Relaxed point defects in Cd2TeO5 (C2/c)

Each is one defect in a periodic cell, named by the atoms that it adds and removes. Nearby atoms may have rearranged, and its site needn't be the most stable one. Unless it was free, the lattice is the bulk crystal's, which may come from another functional.

One O vacancy (Cd24O59Te12), relaxed in r2SCAN:
95
Lattice="-2.9148 7.9962 -6.9833 -2.9148 -7.9962 -6.9833 -16.8936 0 -13.9662" pbc="T T T"
O -19.719 1.203 -24.575
O -19.222 -2.022 -22.723
O -19.145 3.354 -22.721
Cd -17.644 -0.239 -22.237
Te -19.747 2.683 -20.951
O -18.64 -4.107 -20.886
Te -14.357 0.103 -20.882
O -18.444 1.304 -20.838
O -18.398 -6.866 -20.261
O -18.466 -1.508 -20.216
O -18.39 3.855 -20.222
Cd -16.537 -2.515 -19.726
Cd -16.537 2.798 -19.682
O -14.83 -0.869 -19.071
Cd -18.797 -5.211 -18.767
Cd -18.765 0.125 -18.682
O -16.758 1.041 -18.428
O -16.873 -4.215 -18.268
O -16.939 6.387 -18.258
O -11.247 1.291 -17.563
Te -15.566 -5.365 -17.464
O -16.903 -1.424 -17.535
O -16.796 3.81 -17.54
Te -15.596 5.262 -17.458
Te -15.562 -0.089 -17.427
O -14.265 -3.993 -17.33
O -14.266 1.302 -17.287
O -14.25 -6.536 -16.652
O -14.229 4.149 -16.678
O -14.292 -1.219 -16.55
Cd -12.372 -0.153 -16.284
Cd -12.373 5.266 -16.177
O -16.343 0.687 -15.773
O -10.849 -2.026 -15.737
O -10.728 3.37 -15.727
Cd -9.129 -0.104 -15.244
Cd -14.549 2.493 -15.19
Cd -14.531 -2.893 -15.128
O -12.645 1.386 -14.687
O -12.617 -4.128 -14.624
O -12.843 6.82 -14.648
O -12.777 -1.506 -14.079
O -12.7 3.967 -14.111
Te -11.368 -2.747 -13.955
O -7.011 1.484 -14.042
Te -11.361 2.647 -13.982
O -15.734 -1.444 -13.89
O -10.027 1.325 -13.864
O -9.982 -3.995 -13.823
O -9.892 -6.718 -13.25
O -10.13 -1.455 -13.251
O -10.088 3.889 -13.247
Cd -8.186 -2.492 -12.754
Cd -8.159 2.867 -12.784
Cd -13.62 0.064 -12.733
O -11.973 -3.45 -12.192
O -6.458 -0.622 -12.19
O -11.948 1.934 -12.207
Cd -4.921 -2.495 -11.777
Cd -10.374 0.114 -11.701
Cd -10.365 5.469 -11.722
Cd -10.294 -5.244 -11.644
O -8.498 1.213 -11.319
O -8.424 -4.135 -11.245
O -8.479 6.533 -11.248
O -8.391 3.98 -10.713
O -8.442 -1.333 -10.608
Te -7.093 -5.285 -10.476
Te -7.18 0.086 -10.474
Te -7.141 5.372 -10.472
O -11.468 -1.295 -10.384
O -5.907 1.489 -10.372
O -5.865 -3.854 -10.336
O -5.748 -6.431 -9.709
O -5.867 -1.065 -9.67
O -5.841 4.237 -9.646
Cd -9.442 2.57 -9.468
Cd -3.935 -0.118 -9.236
Cd -3.901 -5.4 -9.11
Cd -3.907 5.21 -9.145
O -7.932 0.827 -8.791
Cd -6.234 -2.734 -8.233
Cd -6.157 2.504 -8.198
O -4.36 -3.767 -7.651
O -4.184 1.542 -7.748
O -4.344 6.886 -7.676
O -4.143 -1.203 -7.093
O -4.076 4.118 -7.058
Te -2.93 -7.98 -6.989
Te -2.939 -2.649 -6.969
O -7.27 -1.284 -6.946
Cd -5.184 0.183 -5.741
O -3.48 -3.287 -5.19
O -3.473 2.01 -5.226
O -3.03 -1.173 -3.331
